Relaxed structures from a DFT study of an O vacancy holding one H in amorphous In-Zn oxide (In:Zn = 1:1)

They can include metastable forms and reference structures, such as a clean host or a free molecule. Learned potentials proposed many of the starting structures, and made any amorphous part.

A periodic cell (HIn36O89Zn36, charge +1), relaxed in r2SCAN:
162
Lattice="12.7836 0 0 0 12.7836 0 0 0 12.7836" pbc="T T T"
O 8.232 5.305 0.231
O 5.373 7.108 0.236
O 2.353 3.647 0.439
In 10.403 5.58 0.396
Zn 8.662 0.821 0.475
Zn 1 2.233 0.537
Zn 6.066 2.525 0.507
In 7.615 7.294 0.534
O 10.742 1.067 0.564
O 9.729 7.705 0.605
In 4.407 12.324 0.569
Zn 5.435 9.268 0.696
Zn 1.503 10.358 0.807
O 12.214 6.421 0.916
O 7.976 2.658 1.036
O 2.535 6.623 1.066
In 11.62 8.428 1.332
O 10.767 10.469 1.274
Zn 10.717 2.82 1.469
O 5.465 4.158 1.51
In 1.06 5.189 1.504
O 12.586 3.465 1.59
In 8.614 10.491 1.561
In 11.842 12.405 1.613
O 7.152 9.038 1.661
O 2.785 11.364 1.879
O 0.738 0.912 2.016
O 3.809 1.192 2.019
O 4.161 8.728 2.033
O 8.66 12.527 2.002
In 7.805 4.45 2.193
O 0.624 9.295 2.24
O 5.631 11.662 2.228
In 3.749 3.257 2.261
O 10.032 4.461 2.301
Zn 5.004 6.844 2.253
O 6.989 6.487 2.605
In 2.282 7.944 2.749
In 2.321 0.193 3.202
O 2.049 3.968 3.186
In 4.278 10.417 3.294
In 5.608 0.608 3.418
O 0.846 6.469 3.361
In 0.346 2.651 3.486
Zn 7.123 8.244 3.58
O 11.085 8.411 3.602
O 11.58 11.827 3.63
O 11.067 1.897 3.729
Zn 12.329 9.993 3.82
O 8.662 10.267 3.787
O 5.272 2.601 3.881
O 3.868 6.618 3.879
In 9.304 12.363 3.882
O 8.191 3.953 4.2
In 11.815 6.653 4.43
O 3.973 12.32 4.423
In 10.249 3.701 4.489
O 2.887 9.193 4.46
O 5.714 9.329 4.481
O 7.231 12.717 4.605
O 1.104 1.082 4.777
Zn 4.463 5.038 4.811
O 12.481 4.213 4.878
Zn 9.682 8.97 4.861
Zn 6.987 10.729 4.875
Zn 11.823 0.519 4.989
In 1.591 5.347 4.991
Zn 6.625 3.227 5.09
Zn 8.077 5.83 5.149
O 10.149 5.774 5.256
O 8.077 7.845 5.348
Zn 4.399 8.045 5.308
O 6.188 5.188 5.428
O 3.066 4.209 5.725
O 12.756 9.992 5.745
Zn 1.932 10.197 5.731
O 9.843 12.502 5.821
O 0.331 6.737 6.076
Zn 4.128 12.64 6.337
Zn 11.2 11.127 6.489
O 10.434 2.935 6.589
In 7.868 0.134 6.7
O 7.192 2.263 6.657
O 2.374 11.795 6.686
O 10.165 9.495 6.798
O 7.423 10.779 6.764
O 12.163 0.109 6.926
Zn 12.161 3.864 6.852
In 1.375 0.869 6.994
Zn 0.383 8.439 6.98
O 8.212 5.111 7.15
O 4.833 7.324 7.062
Zn 9.994 6.017 7.234
In 8.039 8.883 7.3
O 5.782 12.774 7.256
O 3.474 1.53 7.399
In 6.144 5.683 7.466
O 2.233 9.019 7.511
O 0.868 2.886 7.6
Zn 5.548 1.933 7.701
In 2.89 3.675 7.725
In 8.692 3.16 7.81
Zn 10.978 1.324 7.851
O 5.039 3.954 7.998
O 2.311 5.711 8.039
O 11.511 5.188 8.195
O 9.07 1.02 8.26
Zn 2.382 10.814 8.344
O 9.161 7.396 8.354
Zn 6.051 11.179 8.424
In 3.3 7.505 8.51
Zn 10.622 8.714 8.63
O 12.444 8.109 8.821
In 0.51 6.061 9.001
O 6.767 9.325 8.972
O 4.139 11.428 9.13
O 1.49 0.599 9.207
O 6.496 5.989 9.514
In 3.582 0.805 9.603
O 11.387 2.225 9.603
O 5.476 1.714 9.705
Zn 0.665 2.458 9.663
O 8.882 4.041 9.717
Zn 8.469 6.08 9.746
O 7.369 11.966 9.831
O 2.973 3.003 9.866
Zn 9.123 0.182 9.992
O 1.406 10.66 10.004
In 5.01 3.868 10.075
In 11.032 4.311 10.14
Zn 6.119 7.795 10.101
O 9.894 9.636 10.202
O 1.787 7.172 10.327
O 4.245 8.314 10.266
O 0.438 4.43 10.393
H 10.661 12.351 10.626
In 0.657 8.858 10.68
In 7.799 10.112 10.723
Zn 6.593 0.632 10.902
O 10.175 6.137 10.928
In 3.671 10.372 10.902
In 1.075 12.476 11.091
Zn 2.222 4.167 11.329
O 3.872 5.304 11.273
O 7.67 8.08 11.348
O 8.475 1.368 11.389
Zn 10.023 7.998 11.363
O 0.436 1.617 11.605
Zn 11.237 1.724 11.555
O 3.143 12.493 11.569
In 8.364 3.484 11.746
O 6.272 3.754 11.672
In 10.808 10.791 11.863
In 3.252 7.258 11.974
O 11.839 8.894 11.955
O 10.509 3.609 12.151
O 2.324 9.255 12.193
O 5.279 10.603 12.188
O 8.728 11.065 12.325
O 5.853 0.807 12.646
Zn 5.316 5.198 12.632
O 0.051 11.518 12.655

A periodic cell (HIn36O89Zn36, charge +1), relaxed in HSE06:
162
Lattice="12.7836 0 0 0 12.7836 0 0 0 12.7836" pbc="T T T"
O 8.233 5.313 0.225
O 5.374 7.115 0.223
O 2.339 3.661 0.45
In 10.401 5.576 0.388
Zn 8.678 0.857 0.51
Zn 1.009 2.229 0.549
Zn 6.07 2.547 0.513
In 7.621 7.299 0.515
O 10.745 1.077 0.587
O 9.739 7.696 0.596
In 4.37 12.34 0.578
Zn 5.444 9.281 0.701
Zn 1.502 10.348 0.804
O 12.206 6.406 0.916
O 7.972 2.684 1.041
O 2.517 6.636 1.052
In 11.633 8.41 1.319
O 10.787 10.45 1.27
Zn 10.74 2.83 1.5
O 5.438 4.168 1.51
In 1.065 5.19 1.5
In 8.648 10.466 1.529
O 12.601 3.473 1.605
O 7.172 9.042 1.633
In 11.838 12.403 1.607
O 2.76 11.376 1.889
O 0.72 0.905 2.026
O 3.767 1.201 2.028
O 4.15 8.739 2.026
O 8.679 12.489 1.99
In 7.828 4.474 2.189
Zn 5.017 6.86 2.238
O 0.628 9.271 2.23
O 5.589 11.675 2.232
In 3.76 3.252 2.29
O 10.032 4.478 2.292
O 7.001 6.5 2.589
In 2.29 7.935 2.746
In 2.308 0.199 3.204
O 2.059 3.951 3.199
In 4.256 10.421 3.283
In 5.588 0.584 3.429
O 0.855 6.454 3.35
In 0.351 2.65 3.488
Zn 7.141 8.267 3.564
O 11.093 8.397 3.597
O 11.563 11.827 3.614
O 11.074 1.942 3.724
Zn 12.328 9.988 3.801
O 8.649 10.232 3.768
O 5.302 2.565 3.854
O 3.88 6.649 3.862
In 9.279 12.306 3.873
O 8.201 3.975 4.192
In 11.832 6.658 4.421
O 3.952 12.317 4.426
In 10.251 3.718 4.495
O 2.878 9.209 4.45
O 5.707 9.338 4.461
O 7.226 12.701 4.597
O 1.098 1.082 4.773
O 12.489 4.201 4.882
Zn 4.46 5.151 4.888
Zn 9.687 8.952 4.854
Zn 6.98 10.719 4.888
Zn 11.795 0.533 4.969
In 1.574 5.318 4.97
Zn 6.632 3.222 5.072
Zn 8.08 5.83 5.174
O 10.173 5.778 5.248
Zn 4.393 8.081 5.308
O 8.076 7.848 5.354
O 6.197 5.16 5.466
O 12.762 9.983 5.729
Zn 1.928 10.209 5.734
O 3.07 4.264 5.756
O 9.839 12.512 5.788
O 0.349 6.73 6.044
Zn 4.114 12.648 6.342
Zn 11.211 11.134 6.473
O 10.43 2.946 6.591
In 7.865 0.139 6.679
O 7.184 2.262 6.664
O 2.362 11.802 6.701
O 10.176 9.504 6.786
O 7.453 10.785 6.762
O 12.154 0.121 6.911
Zn 12.165 3.863 6.859
In 1.363 0.867 6.992
O 4.802 7.273 7.042
Zn 0.41 8.418 6.968
O 8.225 5.107 7.164
Zn 10.014 6.006 7.23
O 5.786 12.764 7.247
In 8.07 8.894 7.292
O 3.465 1.534 7.406
In 6.144 5.662 7.493
O 2.25 9.01 7.51
O 0.877 2.879 7.597
Zn 5.546 1.919 7.72
In 2.886 3.676 7.734
In 8.69 3.156 7.801
Zn 10.971 1.326 7.854
O 5.03 3.951 8.047
O 2.306 5.702 8.092
O 9.062 1.014 8.245
O 11.529 5.187 8.208
O 9.188 7.406 8.329
Zn 2.381 10.802 8.351
Zn 6.062 11.19 8.439
In 3.3 7.492 8.505
Zn 10.654 8.709 8.606
O 12.471 8.094 8.815
In 0.513 6.053 9.04
O 6.802 9.334 8.954
O 4.131 11.42 9.143
O 1.477 0.59 9.204
O 6.53 6.038 9.491
In 3.555 0.786 9.599
O 11.383 2.224 9.609
O 5.442 1.679 9.721
Zn 0.659 2.452 9.666
O 8.886 4.023 9.71
Zn 8.486 6.078 9.716
O 2.95 2.987 9.872
O 7.363 11.957 9.862
Zn 9.093 0.21 9.997
O 1.383 10.66 10.003
In 4.966 3.808 10.107
In 11.024 4.302 10.137
Zn 6.123 7.823 10.095
O 9.941 9.624 10.189
O 4.234 8.314 10.251
O 0.419 4.425 10.407
O 1.778 7.168 10.354
H 10.673 12.347 10.644
In 0.667 8.856 10.676
In 7.873 10.099 10.677
Zn 6.569 0.614 10.942
O 10.177 6.127 10.917
In 3.659 10.376 10.909
In 1.065 12.473 11.087
Zn 2.211 4.169 11.339
O 3.868 5.297 11.269
O 8.45 1.375 11.411
Zn 10.051 7.987 11.364
O 7.666 8.109 11.352
O 0.438 1.605 11.615
Zn 11.249 1.736 11.575
O 3.118 12.498 11.561
In 8.361 3.489 11.742
O 6.275 3.761 11.658
In 10.835 10.781 11.86
In 3.25 7.258 11.968
O 11.861 8.892 11.953
O 10.497 3.615 12.145
O 2.323 9.255 12.178
O 5.206 10.633 12.228
O 8.768 11.021 12.303
Zn 5.309 5.201 12.627
O 5.799 0.833 12.665
O 0.044 11.524 12.653

A periodic cell (In36O90Zn36), relaxed in r2SCAN:
162
Lattice="12.7836 0 0 0 12.7836 0 0 0 12.7836" pbc="T T T"
O 8.335 5.295 0.217
O 5.327 7.067 0.257
Zn 6.101 2.493 0.419
Zn 8.725 0.829 0.467
O 2.399 3.627 0.457
In 10.527 5.53 0.497
In 7.676 7.269 0.514
In 4.405 12.295 0.518
Zn 0.995 2.249 0.573
O 9.783 7.655 0.565
Zn 5.448 9.232 0.645
O 10.764 1.041 0.663
Zn 1.545 10.314 0.855
O 7.962 2.64 1.015
O 2.325 6.704 1.034
O 10.683 10.526 1.306
In 11.553 8.529 1.419
Zn 10.815 2.774 1.521
O 5.536 4.133 1.462
O 7.159 9.014 1.632
In 8.49 10.58 1.555
In 11.926 12.399 1.641
O 12.658 3.518 1.7
In 1.191 5.155 1.745
O 12.05 6.407 1.735
O 2.816 11.35 1.898
O 3.861 1.109 1.959
O 4.148 8.745 1.981
O 0.776 0.955 2.075
O 8.52 12.601 2.052
In 3.834 3.163 2.16
In 7.814 4.418 2.185
O 5.681 11.611 2.156
O 10.029 4.373 2.335
Zn 5.114 6.876 2.253
O 0.63 9.29 2.309
O 7.086 6.49 2.562
In 2.314 7.928 2.81
In 2.366 0.196 3.202
O 2.239 3.898 3.2
In 4.306 10.408 3.259
In 5.682 0.552 3.351
In 0.476 2.733 3.638
Zn 7.186 8.249 3.563
O 11.063 8.472 3.618
O 11.563 11.84 3.648
O 1.075 6.464 3.75
O 11.171 1.95 3.768
O 5.268 2.518 3.82
O 3.969 6.686 3.78
O 8.638 10.241 3.79
Zn 12.341 10 3.873
In 9.315 12.321 3.876
In 11.737 6.509 3.962
O 8.14 3.94 4.22
O 4.028 12.304 4.396
In 10.212 3.671 4.509
O 2.916 9.218 4.471
O 5.739 9.31 4.451
O 7.234 12.68 4.619
Zn 4.145 4.992 4.655
O 1.154 1.059 4.817
Zn 9.692 8.95 4.882
Zn 6.981 10.713 4.906
Zn 11.851 0.54 4.984
O 12.49 4.245 5.003
Zn 6.529 3.238 5.062
O 10.106 5.766 5.093
Zn 8.045 5.783 5.212
Zn 4.412 8.036 5.245
O 5.963 5.153 5.27
O 8.072 7.825 5.361
In 1.274 5.643 5.7
Zn 1.918 10.169 5.738
O 2.827 4.322 5.785
O 12.737 10.107 5.776
O 9.817 12.523 5.822
O 12.403 6.946 6.125
Zn 4.131 12.623 6.311
Zn 11.162 11.187 6.509
O 7.134 2.272 6.638
O 10.357 2.919 6.579
In 7.849 0.147 6.702
O 2.391 11.77 6.679
O 10.182 9.529 6.843
O 7.443 10.764 6.781
O 12.135 0.14 6.932
Zn 10.577 6.328 6.943
In 1.369 0.82 7.022
Zn 12.074 3.738 6.963
O 4.616 7.306 7.019
Zn 0.154 8.568 7.038
O 7.993 5.108 7.16
In 5.882 5.644 7.288
In 8.068 8.858 7.29
O 5.776 12.742 7.25
O 3.452 1.501 7.391
O 2.07 9.021 7.502
O 0.834 2.822 7.629
Zn 5.5 1.901 7.675
In 2.804 3.624 7.733
In 8.649 3.174 7.787
Zn 10.937 1.282 7.92
O 4.907 3.921 7.948
O 1.949 5.823 7.85
O 11.508 5.145 8.242
O 9.322 7.316 8.182
O 9.014 1.051 8.278
Zn 2.364 10.816 8.345
Zn 6.068 11.141 8.415
In 3.139 7.531 8.506
Zn 10.573 8.779 8.703
O 12.389 8.162 8.94
O 6.794 9.25 8.94
Zn 8.29 5.905 9.04
O 4.145 11.4 9.112
O 1.489 0.574 9.225
In 0.347 6.095 9.231
O 6.33 5.955 9.347
O 11.391 2.266 9.568
In 3.575 0.782 9.653
O 5.476 1.711 9.671
Zn 0.648 2.419 9.712
O 8.909 4.146 9.708
O 7.395 11.911 9.807
O 2.991 3.002 9.859
Zn 9.189 0.101 9.991
In 5.025 3.883 10.028
O 1.42 10.639 10.015
Zn 6.074 7.737 10.059
In 11.051 4.256 10.229
O 4.199 8.298 10.216
O 1.787 7.166 10.338
O 9.834 9.5 10.327
O 0.508 4.357 10.429
O 10.99 12.417 10.663
Zn 6.648 0.628 10.834
In 0.669 8.877 10.758
In 7.736 10.071 10.777
In 3.651 10.365 10.886
In 0.938 12.44 11.081
O 10.969 6.132 11.204
O 3.876 5.301 11.268
O 8.49 1.371 11.367
Zn 2.249 4.125 11.366
Zn 10.202 7.865 11.363
O 7.483 8.087 11.39
Zn 11.21 1.479 11.506
O 6.316 3.776 11.607
O 3.088 12.454 11.553
O 0.435 1.612 11.65
In 8.408 3.49 11.751
In 10.775 10.782 11.914
In 3.266 7.244 11.997
O 11.896 8.909 12.075
O 5.301 10.574 12.133
O 10.523 3.537 12.208
O 2.354 9.229 12.206
O 8.668 11.111 12.326
O 5.783 0.811 12.525
Zn 5.354 5.181 12.6
O 0.15 11.473 12.777

A periodic cell (HIn36O89Zn36, charge -1), relaxed in r2SCAN:
162
Lattice="12.7836 0 0 0 12.7836 0 0 0 12.7836" pbc="T T T"
O 8.214 5.266 0.189
O 5.327 7.026 0.228
O 2.145 3.752 0.254
In 10.397 5.585 0.345
Zn 8.617 0.785 0.484
Zn 0.987 2.248 0.511
In 7.572 7.238 0.499
O 9.694 7.678 0.549
In 4.455 12.265 0.479
O 10.706 1.03 0.602
Zn 5.927 2.465 0.574
Zn 5.406 9.194 0.621
Zn 1.596 10.311 0.808
O 12.21 6.447 0.86
O 7.88 2.617 1.042
O 2.534 6.617 1.058
O 10.685 10.483 1.1
In 11.594 8.495 1.219
Zn 10.713 2.812 1.41
In 1.05 5.152 1.446
In 8.543 10.495 1.479
In 11.914 12.335 1.513
O 5.406 4.106 1.633
O 7.118 8.993 1.611
O 12.551 3.433 1.662
O 2.894 11.392 1.801
O 0.798 0.892 1.98
O 4.019 1.281 2.007
O 4.141 8.726 1.988
O 8.499 12.52 2.033
O 5.711 11.568 2.1
In 7.739 4.43 2.154
O 9.988 4.47 2.217
O 0.625 9.283 2.216
Zn 4.968 6.823 2.253
O 6.957 6.467 2.581
In 2.264 7.929 2.733
In 3.958 3.229 2.882
In 2.482 0.251 3.096
O 2.064 3.919 3.126
In 4.319 10.414 3.22
In 5.831 0.483 3.312
O 0.844 6.426 3.325
In 0.316 2.481 3.486
Zn 7.114 8.241 3.53
O 11.081 8.438 3.53
O 11.547 11.79 3.485
O 10.975 1.924 3.726
O 8.655 10.188 3.717
Zn 12.282 10.036 3.785
In 9.461 12.241 3.799
O 3.836 6.716 3.88
O 5.47 2.388 4.054
O 8.192 4.025 4.162
In 10.283 3.863 4.32
O 4.122 12.282 4.334
In 11.883 6.772 4.432
O 2.854 9.281 4.401
O 5.717 9.347 4.462
O 7.357 12.643 4.6
O 1.57 1.279 4.679
Zn 9.671 8.913 4.82
O 12.504 4.113 4.861
In 1.57 5.203 4.888
Zn 7.05 10.694 4.859
Zn 8.081 5.838 5.116
Zn 6.73 3.244 5.188
O 10.195 5.866 5.192
Zn 4.425 5.602 5.327
O 8.021 7.813 5.313
Zn 4.325 8.235 5.315
Zn 11.043 1.192 5.543
O 6.217 5.149 5.478
Zn 1.855 10.278 5.638
O 3.165 4.239 5.673
O 12.715 9.988 5.737
O 9.842 12.41 5.814
O 0.401 6.704 6.059
Zn 4.169 12.666 6.226
O 10.4 2.926 6.35
O 2.403 11.818 6.606
In 7.897 0.074 6.702
O 7.284 2.214 6.722
O 10.129 9.375 6.704
Zn 11.225 11.12 6.661
O 12.234 0.387 6.778
In 1.43 0.933 6.812
Zn 12.137 3.722 6.831
O 7.419 10.726 6.762
O 4.727 7.107 6.902
Zn 0.409 8.438 6.939
O 8.314 4.966 7.118
Zn 10.011 5.978 7.186
O 5.798 12.755 7.202
In 8.05 8.833 7.288
O 3.515 1.521 7.355
O 2.279 9.002 7.426
In 6.303 5.574 7.521
O 0.922 2.907 7.574
Zn 5.596 1.902 7.693
In 2.925 3.659 7.681
In 8.884 3.013 7.826
O 5.07 3.927 8.015
O 2.295 5.663 8.038
O 11.462 5.072 8.15
O 9.162 0.893 8.273
O 9.149 7.319 8.322
Zn 2.375 10.82 8.253
Zn 6.023 11.129 8.349
Zn 11.157 0.499 8.409
H 11.174 11.506 8.353
In 3.263 7.451 8.453
Zn 10.589 8.73 8.582
O 12.414 8.085 8.746
In 0.445 6.027 8.911
O 6.688 9.234 8.906
O 1.471 0.535 9.148
O 4.136 11.387 9.053
In 3.558 0.76 9.532
O 6.553 5.928 9.53
O 11.383 2.07 9.618
Zn 0.654 2.378 9.609
O 5.455 1.673 9.685
O 8.888 3.964 9.727
O 2.961 2.968 9.81
Zn 8.526 6.043 9.766
O 7.298 11.917 9.77
Zn 9.076 0.056 10.045
O 1.479 10.594 9.952
In 4.982 3.804 10.095
Zn 6.074 7.716 10.085
O 9.732 9.567 10.125
In 11.019 4.212 10.154
O 4.205 8.238 10.19
O 0.374 4.379 10.273
O 1.709 7.128 10.293
In 0.615 8.843 10.644
In 7.649 10.057 10.708
In 3.645 10.32 10.817
Zn 6.577 0.592 10.861
O 10.208 6.12 10.897
In 1.066 12.417 11.069
Zn 2.136 4.178 11.199
O 3.841 5.282 11.221
O 7.586 8.022 11.327
Zn 10.002 8.015 11.33
O 8.449 1.328 11.383
Zn 11.208 1.532 11.549
O 3.173 12.449 11.497
O 0.425 1.561 11.588
In 10.692 10.976 11.63
O 6.179 3.706 11.743
In 8.299 3.432 11.764
O 11.767 8.97 11.848
In 3.2 7.212 11.936
O 5.305 10.501 12.064
O 10.476 3.563 12.153
O 2.343 9.198 12.152
O 8.559 11.068 12.262
O 5.883 0.762 12.61
Zn 5.102 5.085 12.734
O 0.267 11.467 12.734

A periodic cell (HIn36O89Zn36, charge -1), relaxed in HSE06:
162
Lattice="12.7836 0 0 0 12.7836 0 0 0 12.7836" pbc="T T T"
O 8.212 5.279 0.18
O 5.329 7.044 0.222
O 2.146 3.754 0.273
In 10.392 5.586 0.336
Zn 8.653 0.82 0.512
Zn 0.993 2.245 0.529
In 7.584 7.254 0.477
O 9.708 7.673 0.532
In 4.407 12.28 0.507
O 10.722 1.046 0.615
Zn 5.967 2.491 0.55
Zn 5.414 9.206 0.633
Zn 1.594 10.302 0.815
O 12.2 6.434 0.858
O 7.901 2.644 1.035
O 2.526 6.625 1.05
O 10.715 10.457 1.092
In 11.614 8.477 1.21
Zn 10.739 2.833 1.417
In 1.054 5.159 1.443
In 8.593 10.467 1.434
In 11.905 12.337 1.518
O 5.41 4.115 1.603
O 7.143 9.006 1.581
O 12.569 3.45 1.678
O 2.864 11.395 1.837
O 0.775 0.896 2.004
O 3.954 1.267 2.033
O 4.141 8.728 2.002
O 8.559 12.469 2.002
In 7.763 4.455 2.143
O 5.664 11.604 2.133
O 9.99 4.489 2.214
O 0.633 9.251 2.215
Zn 4.985 6.835 2.251
O 6.973 6.485 2.559
In 2.278 7.916 2.734
In 3.954 3.226 2.804
In 2.445 0.246 3.122
O 2.084 3.912 3.139
In 4.299 10.417 3.225
O 0.856 6.412 3.312
In 5.761 0.481 3.36
In 0.32 2.494 3.493
Zn 7.141 8.27 3.509
O 11.092 8.413 3.528
O 11.521 11.769 3.47
O 10.99 1.968 3.724
O 8.642 10.155 3.704
Zn 12.285 10.021 3.775
In 9.437 12.185 3.794
O 3.851 6.709 3.88
O 5.459 2.409 4.008
O 8.192 4.042 4.147
In 10.279 3.875 4.318
In 11.899 6.756 4.413
O 2.855 9.276 4.403
O 5.716 9.351 4.442
O 4.082 12.274 4.363
O 7.338 12.643 4.58
O 1.536 1.271 4.693
Zn 9.678 8.891 4.808
O 12.512 4.119 4.864
In 1.57 5.194 4.872
Zn 7.042 10.694 4.858
Zn 8.072 5.833 5.137
Zn 6.726 3.24 5.162
O 10.214 5.864 5.18
Zn 4.42 5.596 5.34
O 8.023 7.809 5.312
Zn 4.34 8.225 5.294
Zn 11.021 1.203 5.526
O 6.209 5.133 5.506
O 3.136 4.273 5.723
O 12.728 9.981 5.726
Zn 1.867 10.271 5.654
O 9.821 12.429 5.787
O 0.419 6.707 6.017
O 10.394 2.941 6.348
Zn 4.14 12.662 6.26
Zn 11.232 11.135 6.641
O 2.376 11.819 6.632
In 7.883 0.079 6.678
O 7.262 2.216 6.72
O 10.133 9.389 6.684
O 12.217 0.402 6.767
In 1.411 0.933 6.822
Zn 12.141 3.729 6.833
O 7.436 10.734 6.753
O 4.718 7.099 6.902
Zn 0.428 8.418 6.929
O 8.313 4.967 7.124
Zn 10.028 5.962 7.176
O 5.797 12.745 7.198
In 8.072 8.839 7.262
O 3.498 1.521 7.376
O 2.284 8.996 7.44
In 6.29 5.546 7.535
O 0.92 2.898 7.584
Zn 5.582 1.887 7.715
In 2.908 3.663 7.704
In 8.872 3.012 7.806
O 5.053 3.922 8.06
O 2.288 5.667 8.09
O 11.483 5.077 8.162
O 9.145 0.898 8.255
O 9.177 7.332 8.286
Zn 2.37 10.811 8.272
Zn 11.15 0.512 8.4
In 3.269 7.447 8.445
Zn 6.029 11.135 8.364
H 11.175 11.502 8.351
Zn 10.623 8.723 8.54
O 12.444 8.068 8.746
O 6.731 9.244 8.883
In 0.448 6.023 8.959
O 4.128 11.379 9.072
O 1.454 0.523 9.159
In 3.527 0.741 9.543
O 6.588 5.982 9.495
O 11.378 2.069 9.63
Zn 0.652 2.371 9.622
O 5.417 1.639 9.703
O 8.902 3.949 9.709
Zn 8.546 6.047 9.723
O 2.934 2.957 9.824
O 7.286 11.905 9.798
Zn 9.033 0.092 10.038
O 1.47 10.592 9.971
In 4.936 3.745 10.123
In 11.017 4.2 10.15
Zn 6.074 7.747 10.069
O 9.8 9.541 10.11
O 4.192 8.243 10.176
O 0.36 4.377 10.296
O 1.697 7.114 10.338
In 0.636 8.838 10.648
In 7.761 10.033 10.637
In 3.626 10.33 10.838
Zn 6.544 0.563 10.903
O 10.211 6.108 10.883
In 1.051 12.414 11.081
Zn 2.13 4.186 11.22
O 3.848 5.275 11.222
Zn 10.07 8.001 11.326
O 7.561 8.059 11.33
O 8.415 1.333 11.401
O 3.141 12.462 11.499
Zn 11.229 1.515 11.554
O 0.435 1.557 11.601
In 10.732 10.976 11.621
In 8.314 3.44 11.748
O 6.205 3.72 11.706
In 3.202 7.21 11.936
O 11.803 8.97 11.853
O 10.469 3.578 12.15
O 5.201 10.549 12.139
O 2.343 9.19 12.151
O 8.609 11.023 12.224
O 5.806 0.789 12.624
Zn 5.152 5.111 12.701
O 0.278 11.483 12.761

A periodic cell (HIn36O89Zn36, charge +1), relaxed in r2SCAN:
162
Lattice="12.7836 0 0 0 12.7836 0 0 0 12.7836" pbc="T T T"
O 8.221 5.298 0.192
O 5.345 6.944 0.212
O 2.212 3.764 0.286
In 10.361 5.66 0.35
In 7.498 7.264 0.466
Zn 8.688 0.843 0.562
O 10.755 1.065 0.641
Zn 1.046 2.273 0.554
Zn 6.007 2.478 0.583
O 9.666 7.77 0.6
In 4.19 12.529 0.599
O 12.222 6.462 0.784
Zn 1.569 10.337 0.8
Zn 5.539 9.716 0.858
O 2.545 6.643 1.034
O 7.949 2.64 1.059
In 11.634 8.463 1.189
O 10.857 10.509 1.194
Zn 10.726 2.893 1.413
In 1.066 5.175 1.42
In 8.757 10.312 1.49
O 7.156 9.008 1.641
O 12.572 3.463 1.654
O 5.45 4.058 1.65
In 11.956 12.416 1.655
O 4.155 8.815 1.909
O 2.749 11.444 1.901
O 8.558 12.37 1.932
O 0.807 0.946 2.044
O 5.532 11.562 2.019
O 3.892 1.277 2.123
In 7.761 4.473 2.165
O 10.01 4.524 2.249
Zn 4.985 6.931 2.19
O 0.64 9.255 2.179
O 6.968 6.488 2.588
In 2.287 7.925 2.706
In 3.973 3.265 2.9
O 2.062 3.902 3.15
In 2.383 0.255 3.276
In 5.754 0.45 3.344
O 0.857 6.415 3.282
In 4.216 10.419 3.275
In 0.311 2.551 3.51
O 11.089 8.391 3.512
Zn 7.12 8.224 3.563
O 11.544 11.779 3.606
Zn 12.299 9.98 3.722
O 8.69 10.156 3.732
O 11.002 1.914 3.772
O 3.87 6.741 3.832
In 9.399 12.219 3.774
O 5.44 2.357 4.082
O 8.193 3.996 4.163
In 10.262 3.825 4.356
In 11.877 6.696 4.384
O 2.835 9.235 4.414
O 5.695 9.36 4.441
O 4.08 12.272 4.396
O 7.322 12.6 4.552
O 1.359 1.228 4.811
Zn 9.684 8.849 4.819
O 12.484 4.17 4.861
In 1.599 5.23 4.875
Zn 7.065 10.64 4.881
Zn 8.068 5.852 5.099
Zn 6.722 3.233 5.179
O 10.175 5.837 5.183
Zn 4.439 5.607 5.274
Zn 4.346 8.222 5.328
O 8.03 7.833 5.358
Zn 11.102 1.115 5.549
O 6.222 5.14 5.452
O 3.183 4.241 5.656
O 12.774 9.938 5.668
Zn 1.897 10.283 5.653
O 9.805 12.429 5.783
O 0.413 6.681 6.01
Zn 11.263 11.1 6.315
Zn 4.144 12.674 6.292
O 10.472 2.832 6.447
In 7.884 0.082 6.685
O 7.295 2.189 6.711
O 10.198 9.435 6.678
O 2.382 11.806 6.657
Zn 12.169 3.793 6.828
O 7.45 10.75 6.775
In 1.353 0.864 6.934
O 4.737 7.086 6.897
Zn 0.516 8.39 6.874
O 12.117 0.112 6.969
O 8.301 4.924 7.088
Zn 9.999 5.907 7.159
O 5.801 12.758 7.223
O 3.492 1.507 7.375
In 8.113 8.904 7.385
O 2.345 8.986 7.417
In 6.296 5.567 7.496
O 0.889 2.866 7.586
Zn 5.604 1.907 7.712
In 2.927 3.634 7.655
In 8.849 3.025 7.843
O 5.079 3.905 8.003
O 2.325 5.646 8.029
O 11.495 5.114 8.156
O 9.158 0.887 8.319
Zn 11.113 0.962 8.334
O 9.15 7.269 8.265
Zn 2.405 10.767 8.291
Zn 10.721 8.467 8.37
Zn 6.028 11.157 8.376
In 3.303 7.431 8.473
O 12.525 8.062 8.705
In 0.51 6.023 8.937
O 6.65 9.271 8.921
O 4.129 11.42 9.094
O 1.464 0.57 9.178
In 3.562 0.783 9.537
O 6.548 5.919 9.507
O 9.6 9.537 9.641
O 5.455 1.683 9.707
O 11.418 2.211 9.717
Zn 0.727 2.455 9.684
O 8.904 3.989 9.738
H 9.986 10.428 9.656
O 2.944 2.978 9.81
Zn 8.508 6.076 9.794
O 7.299 11.946 9.843
Zn 6.097 7.705 10.049
O 1.432 10.614 9.951
Zn 9.079 0.047 10.095
In 4.993 3.825 10.09
In 11.026 4.332 10.172
O 4.237 8.248 10.199
O 0.395 4.425 10.329
O 1.759 7.145 10.316
In 0.631 8.836 10.646
In 7.398 10.093 10.826
Zn 6.549 0.621 10.927
O 10.195 6.213 10.902
In 3.7 10.332 10.859
In 1.055 12.427 11.057
Zn 2.175 4.229 11.231
O 3.866 5.289 11.211
O 7.722 7.98 11.247
Zn 9.854 8.136 11.338
O 8.45 1.3 11.446
O 3.15 12.421 11.542
O 0.483 1.583 11.629
Zn 11.292 1.715 11.645
O 6.21 3.69 11.735
O 11.665 9.026 11.731
In 8.321 3.445 11.762
In 10.878 11.077 11.803
O 5.511 10.406 11.895
In 3.299 7.257 11.96
O 2.352 9.25 12.149
O 10.489 3.618 12.168
O 8.799 10.666 12.211
O 5.776 0.783 12.655
O 0.207 11.534 12.746
Zn 5.097 5.033 12.752
